Relaxed point defects in Ga2AlN3 (Imm2)

Each is one defect in a periodic cell, named by the atoms that it adds and removes. Nearby atoms may have rearranged, and its site needn't be the most stable one. Unless it was free, the lattice is the bulk crystal's, which may come from another functional.

Sn in place of one Ga atom (Al12Ga23N36Sn, charge -1), loosely relaxed in r2SCAN:
72
Lattice="0 9.4525 0 -7.8779 4.7263 -2.2257 -6.3023 0 8.9026" pbc="T T T"
N -6.322 4.727 -1.161
N -6.323 10.976 -1.065
N -6.144 7.909 -0.77
Ga -6.294 3.153 0.009
Ga -3.126 3.16 -0.01
Ga -9.428 6.293 -0.01
Ga -3.152 6.308 -0.009
Ga -0.027 6.341 0.002
Al -3.152 9.449 -0.002
Al -0.029 9.392 0.001
Al -9.429 9.454 -0.003
Ga -9.457 12.609 0.018
Ga -6.272 6.249 0.097
Al -6.268 9.49 0.107
N -4.708 3.193 1.147
N -1.518 3.191 1.113
N -1.583 9.437 1.067
N -7.883 9.471 1.083
N -4.68 9.492 1.11
N -7.87 12.643 1.15
N -7.887 6.247 1.172
N -4.679 6.233 1.195
N -1.583 6.272 1.158
Al -7.884 4.717 2.242
Ga -7.875 7.884 2.23
Ga -4.715 7.884 2.224
Ga -7.883 11.031 2.243
Ga -4.704 1.59 2.253
Al -4.703 4.71 2.254
N -9.462 4.712 3.266
N -6.301 4.723 3.275
N -3.122 4.718 3.276
N -9.47 7.919 3.347
N -3.123 1.539 3.367
N -6.292 7.915 3.36
N -3.148 7.914 3.379
N -9.46 10.999 3.363
N -6.303 10.992 3.37
Ga -3.155 3.157 4.438
Ga -9.472 6.297 4.418
Ga -3.155 6.288 4.448
Al -9.467 9.451 4.431
Ga -9.487 12.613 4.45
Ga -6.32 3.16 4.451
Ga -6.295 6.294 4.451
Al -12.625 9.411 4.489
Al -6.297 9.45 4.45
Al -3.155 9.453 4.451
N -7.898 9.425 5.443
N -4.737 3.191 5.543
N -7.905 6.289 5.532
N -11.005 9.496 5.497
N -4.723 9.459 5.492
N -7.908 3.194 5.591
N -11.005 6.221 5.58
N -4.719 6.24 5.588
N -11.057 12.642 5.594
Sn -13.894 7.872 6.503
Al -7.95 4.779 6.627
Ga -11.116 7.88 6.647
Ga -7.958 10.974 6.619
Ga -4.745 1.602 6.703
Al -11.049 4.72 6.678
Ga -7.893 7.885 6.657
Ga -4.742 7.879 6.655
Ga -11.054 11.024 6.677
N -6.414 4.95 7.617
N -6.425 1.305 7.695
N -9.482 4.73 7.731
N -9.466 7.92 7.798
N -6.309 7.908 7.798
N -9.486 10.991 7.822

Sn in place of one Ga atom (Al12Ga23N36Sn, atomic moments summing to 0.7 μB), loosely relaxed in r2SCAN:
72
Lattice="0 9.4525 0 -7.8779 4.7263 -2.2257 -6.3023 0 8.9026" pbc="T T T"
N -6.306 4.727 -1.175
N -6.306 10.988 -1.081
N -6.17 7.923 -0.972
Ga -6.31 3.159 0.002
Ga -3.196 3.162 -0.014
Ga -9.463 6.271 0.027
Ga -6.279 6.266 0.037
Ga -3.144 6.298 -0.004
Ga -0.002 6.328 0.001
Al -0.002 9.412 -0.001
Al -9.47 9.479 0.036
Al -3.143 9.457 0
Ga -9.451 12.611 -0.002
Al -6.272 9.487 0.051
N -4.745 3.195 1.15
N -7.876 6.258 1.15
N -1.572 6.262 1.146
N -7.875 9.462 1.055
N -4.698 9.474 1.077
N -1.57 9.453 1.052
N -7.881 12.645 1.144
N -1.678 3.195 1.215
N -4.703 6.253 1.16
Ga -4.721 1.582 2.239
Al -7.878 4.723 2.232
Al -4.725 4.725 2.24
Ga -7.874 7.886 2.218
Ga -4.717 7.886 2.221
Ga -7.876 11.03 2.23
N -9.458 4.724 3.266
N -6.306 4.726 3.277
N -3.161 4.738 3.295
N -9.46 7.919 3.345
N -3.156 1.533 3.384
N -6.299 7.919 3.352
N -3.144 7.919 3.358
N -9.456 10.994 3.361
N -6.304 10.993 3.37
Ga -9.467 3.162 4.438
Ga -6.311 3.161 4.447
Ga -3.155 3.162 4.441
Ga -9.46 6.301 4.422
Ga -6.304 6.302 4.435
Ga -3.149 6.311 4.444
Al -9.458 9.45 4.429
Al -6.303 9.449 4.44
Al -3.151 9.444 4.445
N -7.891 9.436 5.466
N -4.722 9.438 5.477
N -11.028 9.457 5.489
N -7.893 3.193 5.582
N -4.731 3.194 5.581
N -11.029 6.262 5.578
N -7.892 6.28 5.556
N -4.723 6.278 5.568
N -11.038 12.645 5.586
Ga -4.708 1.553 6.632
Al -4.709 4.746 6.641
Al -7.913 4.754 6.631
Ga -7.921 10.998 6.624
Al -11.038 4.73 6.668
Sn -14.153 7.869 6.659
Ga -10.988 7.885 6.662
Ga -7.869 7.885 6.659
Ga -4.73 7.886 6.662
Ga -11.042 11.022 6.665
N -6.317 4.846 7.633
N -6.321 1.396 7.708
N -9.462 4.733 7.719
N -9.429 7.92 7.816
N -6.299 7.91 7.804
N -9.467 10.99 7.81

Sn in place of one Ga atom (Al24Ga47N72Sn, charge +1), relaxed in r2SCAN:
144
Lattice="0 9.4525 8.9026 0 9.4525 -8.9026 -9.4535 0 8.9026" pbc="T T T"
Al -3.155 9.446 -4.44
N -4.727 9.449 -3.393
N -1.575 9.454 -3.4
N -1.579 6.276 -3.319
N -1.574 12.642 -3.313
Al -1.606 4.748 -2.255
Ga -4.726 7.885 -2.221
Ga -1.579 7.893 -2.228
Ga -4.714 11.016 -2.229
Ga -1.572 11.021 -2.229
Al -1.572 14.176 -2.225
N -3.151 4.725 -1.17
N -3.145 14.177 -1.173
N -6.303 7.915 -1.08
N -3.149 7.916 -1.08
N -6.3 10.989 -1.081
N -3.146 10.988 -1.083
Ga -3.156 6.298 0
Al -6.297 9.448 0.005
Al -3.147 9.454 0.005
Ga -6.241 12.611 -0.01
Ga -3.132 12.612 -0.002
Ga -3.147 15.742 -0.001
N -4.727 6.26 1.142
N -1.574 6.261 1.142
N -7.878 9.452 1.053
N -4.724 9.454 1.052
N -1.573 9.454 1.054
N -4.705 12.642 1.149
N -1.569 12.642 1.147
N -1.574 15.71 1.145
N -1.654 3.187 1.199
Al -4.733 4.729 2.233
Ga -7.874 7.875 2.228
Ga -4.726 7.885 2.22
Ga -1.577 7.894 2.228
Ga -4.715 11.015 2.227
Ga -1.572 11.02 2.228
Al -4.717 14.182 2.233
Al -1.573 14.176 2.234
Ga -1.576 17.327 2.228
Ga -1.597 1.528 2.266
Al -1.595 4.755 2.265
Ga -7.854 10.98 2.265
N -6.303 4.727 3.283
N -3.164 4.731 3.29
N -6.287 14.184 3.29
N -3.147 14.18 3.283
N -3.166 1.532 3.38
N -9.452 7.918 3.366
N -6.298 7.919 3.365
N -3.153 7.914 3.365
N -9.452 10.987 3.367
N -6.285 10.984 3.38
N -3.146 10.987 3.373
N -3.152 17.372 3.365
Ga -6.295 3.16 4.447
Ga -9.452 6.297 4.446
Ga -6.293 6.299 4.445
Ga -3.156 12.612 4.447
Ga -3.157 15.752 4.444
Ga -3.154 3.161 4.457
Ga -3.156 6.299 4.457
Al -9.452 9.447 4.461
Al -6.295 9.446 4.462
Al -3.155 9.446 4.451
Ga -9.452 12.612 4.454
Ga -6.297 12.613 4.456
Ga -6.294 15.752 4.457
N -4.723 9.448 5.509
N -1.578 9.437 5.496
N -7.875 9.454 5.503
N -7.877 3.19 5.6
N -4.727 3.189 5.598
N -7.872 6.276 5.583
N -4.727 6.264 5.599
N -1.575 6.259 5.59
N -7.876 12.642 5.59
N -4.724 12.642 5.598
N -1.574 12.643 5.6
N -7.875 15.712 5.591
N -4.723 15.717 5.6
Ga -7.839 1.545 6.636
Al -7.844 4.748 6.647
Ga -1.612 10.997 6.636
Al -4.716 4.727 6.68
Ga -7.872 7.893 6.674
Ga -4.724 7.885 6.682
Ga -1.577 7.874 6.676
Ga -7.878 11.021 6.673
Ga -4.736 11.016 6.673
Al -7.878 14.176 6.678
Al -4.733 14.179 6.679
Ga -7.874 17.327 6.676
N -6.299 4.725 7.732
N -9.452 4.801 7.68
N -9.452 14.173 7.728
N -6.304 14.177 7.729
N -9.452 1.455 7.765
N -9.452 7.935 7.813
N -6.302 7.917 7.823
N -3.147 7.915 7.823
N -9.452 10.993 7.817
N -6.305 10.989 7.82
N -3.15 10.989 7.821
N -9.452 17.347 7.816
Sn -9.452 3.155 8.904
Ga -6.294 6.298 8.903
Ga -9.452 6.354 8.914
Al -3.153 9.448 8.908
Al -9.452 9.466 8.908
Al -6.303 9.454 8.907
Ga -9.452 12.611 8.902
Ga -6.319 12.612 8.901
Ga -3.21 12.611 8.893
Ga -9.452 15.729 8.903
Ga -6.304 15.742 8.902
Al -9.452 18.851 8.914
N -7.877 6.261 10.045
N -4.723 6.261 10.045
N -7.877 9.455 9.957
N -4.726 9.454 9.954
N -1.573 9.452 9.956
N -7.882 12.642 10.05
N -7.877 15.71 10.047
N -7.797 3.187 10.101
N -4.746 12.642 10.052
Ga -7.873 7.894 11.131
Ga -4.724 7.886 11.123
Ga -7.879 11.02 11.13
Ga -4.736 11.015 11.13
Al -7.878 14.176 11.137
Al -7.855 4.755 11.167
N -9.452 4.725 12.176
N -9.452 14.179 12.186
N -9.452 7.915 12.268
N -6.297 7.914 12.268
N -9.452 10.988 12.277
N -6.305 10.988 12.276
Ga -9.452 12.613 13.35
Ga -9.452 6.298 13.356
Al -9.452 9.448 13.354
Al -6.295 9.446 13.353
N -7.872 9.437 14.399

Sn in place of one Ga atom (Al12Ga23N36Sn, atomic moments summing to 0.6 μB), relaxed in HSE06:
72
Lattice="0 9.4525 0 -7.8779 4.7263 -2.2257 -6.3023 0 8.9026" pbc="T T T"
N -6.316 4.728 -1.163
N -6.313 10.988 -1.073
N -6.171 7.908 -0.901
Ga -6.303 3.158 0.012
Ga -3.16 3.162 -0.009
Ga -9.449 6.277 0.012
Ga -3.148 6.297 0.001
Ga -0.014 6.334 0.007
Al -0.015 9.403 0
Al -9.451 9.463 0.011
Al -3.147 9.451 0
Ga -9.457 12.612 0.014
Ga -6.276 6.255 0.068
Al -6.274 9.484 0.07
N -4.722 3.185 1.146
N -1.572 3.183 1.146
N -1.576 9.446 1.063
N -7.881 9.459 1.068
N -4.695 9.478 1.09
N -7.878 12.636 1.148
N -7.882 6.261 1.157
N -4.696 6.251 1.175
N -1.578 6.272 1.152
Ga -4.716 1.578 2.247
Al -7.885 4.72 2.235
Al -4.718 4.717 2.243
Ga -7.878 7.887 2.231
Ga -4.719 7.889 2.228
Ga -7.883 11.023 2.238
N -9.463 4.721 3.276
N -6.306 4.723 3.28
N -3.143 4.723 3.284
N -3.142 1.545 3.374
N -9.466 7.911 3.353
N -6.298 7.909 3.36
N -3.15 7.909 3.37
N -9.462 10.999 3.366
N -6.305 10.997 3.37
Ga -9.47 3.162 4.45
Ga -3.155 3.162 4.448
Ga -9.467 6.297 4.431
Ga -6.301 6.293 4.445
Ga -3.153 6.294 4.447
Al -9.469 9.448 4.433
Al -6.305 9.449 4.443
Al -3.154 9.449 4.446
Ga -6.315 3.161 4.451
N -7.899 9.43 5.465
N -4.725 9.448 5.49
N -11.03 9.466 5.506
N -7.894 3.186 5.594
N -4.737 3.183 5.574
N -11.029 6.257 5.589
N -7.897 6.287 5.554
N -4.722 6.266 5.58
N -11.043 12.636 5.593
Al -7.931 4.763 6.633
Sn -14.039 7.877 6.589
Ga -7.937 10.983 6.625
Ga -4.726 1.564 6.664
Al -11.046 4.724 6.674
Al -4.73 4.722 6.668
Ga -11.027 7.885 6.671
Ga -7.876 7.886 6.663
Ga -4.732 7.884 6.664
Ga -11.044 11.021 6.679
N -6.361 4.883 7.643
N -6.367 1.375 7.716
N -9.473 4.73 7.731
N -9.44 7.911 7.813
N -6.301 7.903 7.805
N -9.469 10.995 7.819

Sn in place of one Ga atom (Al12Ga23N36Sn, charge -1), relaxed in HSE06:
72
Lattice="0 9.4525 0 -7.8779 4.7263 -2.2257 -6.3023 0 8.9026" pbc="T T T"
N -6.324 4.729 -1.159
N -6.32 10.98 -1.068
N -6.151 7.905 -0.78
Ga -6.294 3.155 0.007
Ga -3.123 3.161 -0.008
Ga -9.429 6.296 -0.014
Ga -3.152 6.307 -0.008
Ga -0.029 6.339 0.004
Al -3.151 9.449 -0.004
Al -0.032 9.396 -0.003
Al -9.43 9.452 -0.008
Ga -9.459 12.609 0.019
Ga -6.273 6.252 0.096
Al -6.269 9.486 0.102
N -4.708 3.189 1.143
N -1.511 3.188 1.106
N -1.583 9.438 1.072
N -7.884 9.47 1.085
N -4.681 9.494 1.111
N -7.871 12.639 1.146
N -4.681 6.236 1.191
N -7.889 6.251 1.168
N -1.584 6.276 1.157
Al -7.885 4.717 2.239
Ga -7.878 7.885 2.229
Ga -4.718 7.886 2.223
Ga -7.884 11.03 2.241
Ga -4.702 1.59 2.254
Al -4.705 4.71 2.251
N -9.463 4.714 3.272
N -6.303 4.722 3.278
N -3.124 4.718 3.278
N -9.47 7.916 3.347
N -3.122 1.543 3.366
N -6.294 7.91 3.357
N -3.151 7.909 3.375
N -9.46 11.003 3.361
N -6.303 10.996 3.367
Ga -3.155 3.158 4.439
Ga -9.474 6.298 4.422
Ga -3.156 6.288 4.449
Al -6.298 9.45 4.448
Al -9.468 9.453 4.43
Al -3.156 9.453 4.45
Ga -6.318 3.159 4.452
Ga -6.296 6.292 4.451
Al -12.626 9.41 4.49
Ga -9.481 12.613 4.452
N -7.899 9.424 5.448
N -4.736 3.185 5.543
N -7.906 6.293 5.531
N -11.005 9.495 5.503
N -4.723 9.453 5.494
N -7.903 3.19 5.592
N -11.008 6.228 5.58
N -4.72 6.246 5.585
N -11.052 12.638 5.594
Sn -13.898 7.874 6.505
Al -7.951 4.78 6.629
Ga -7.955 10.972 6.621
Ga -4.746 1.598 6.701
Al -11.051 4.722 6.676
Ga -11.108 7.883 6.651
Ga -7.887 7.885 6.66
Ga -4.739 7.878 6.659
Ga -11.049 11.024 6.679
N -6.418 4.947 7.625
N -6.424 1.317 7.698
N -9.486 4.729 7.735
N -9.457 7.916 7.8
N -6.305 7.903 7.801
N -9.482 10.996 7.822
